Relaxed surfaces of Cs2WOF6 (Cm)

Miller indices refer to the conventional cell with roughly a = 11.7 Å, b = 6.6 Å, c = 5.3 Å, beta = 90.5°. A slab's termination, or an adsorbate's site, needn't be the most stable one. Unless it was free, the lattice is the bulk crystal's, which may come from another functional.

A (001) slab (6 Cs, 18 F, 3 O and 3 W atoms), relaxed in r2SCAN with the first 10 atoms held:
30
Lattice="6.4128 0 0 -3.1731 5.5728 0 0 0 30.3717" pbc="T T F"
Cs 2.858 2.067 13.414
F -0.485 1.63 13.849
F 1.584 5.188 13.849
O -2.134 4.969 14.378
W 6.117 0.172 15.143
F 0.858 1.653 15.715
F 2.228 4.009 15.715
F 4.554 1.081 16.031
Cs -0.419 3.971 16.926
F -2.906 5.418 16.958
Cs 3.042 1.96 8.392
F -0.295 1.513 8.605
F 1.779 5.081 8.605
O -1.979 4.878 9.126
W 6.282 0.076 9.91
F 1.011 1.565 10.5
F 2.38 3.92 10.5
F 4.707 0.992 10.786
Cs -0.258 3.878 11.703
F -2.736 5.319 11.726
Cs 2.692 2.163 18.674
F -0.65 1.722 19.058
F 1.422 5.286 19.058
O -2.297 5.063 19.626
W 5.942 0.274 20.37
F 0.671 1.75 20.934
F 2.051 4.124 20.934
F 4.381 1.181 21.232
Cs -0.606 4.08 22.026
F -3.126 5.546 22.22
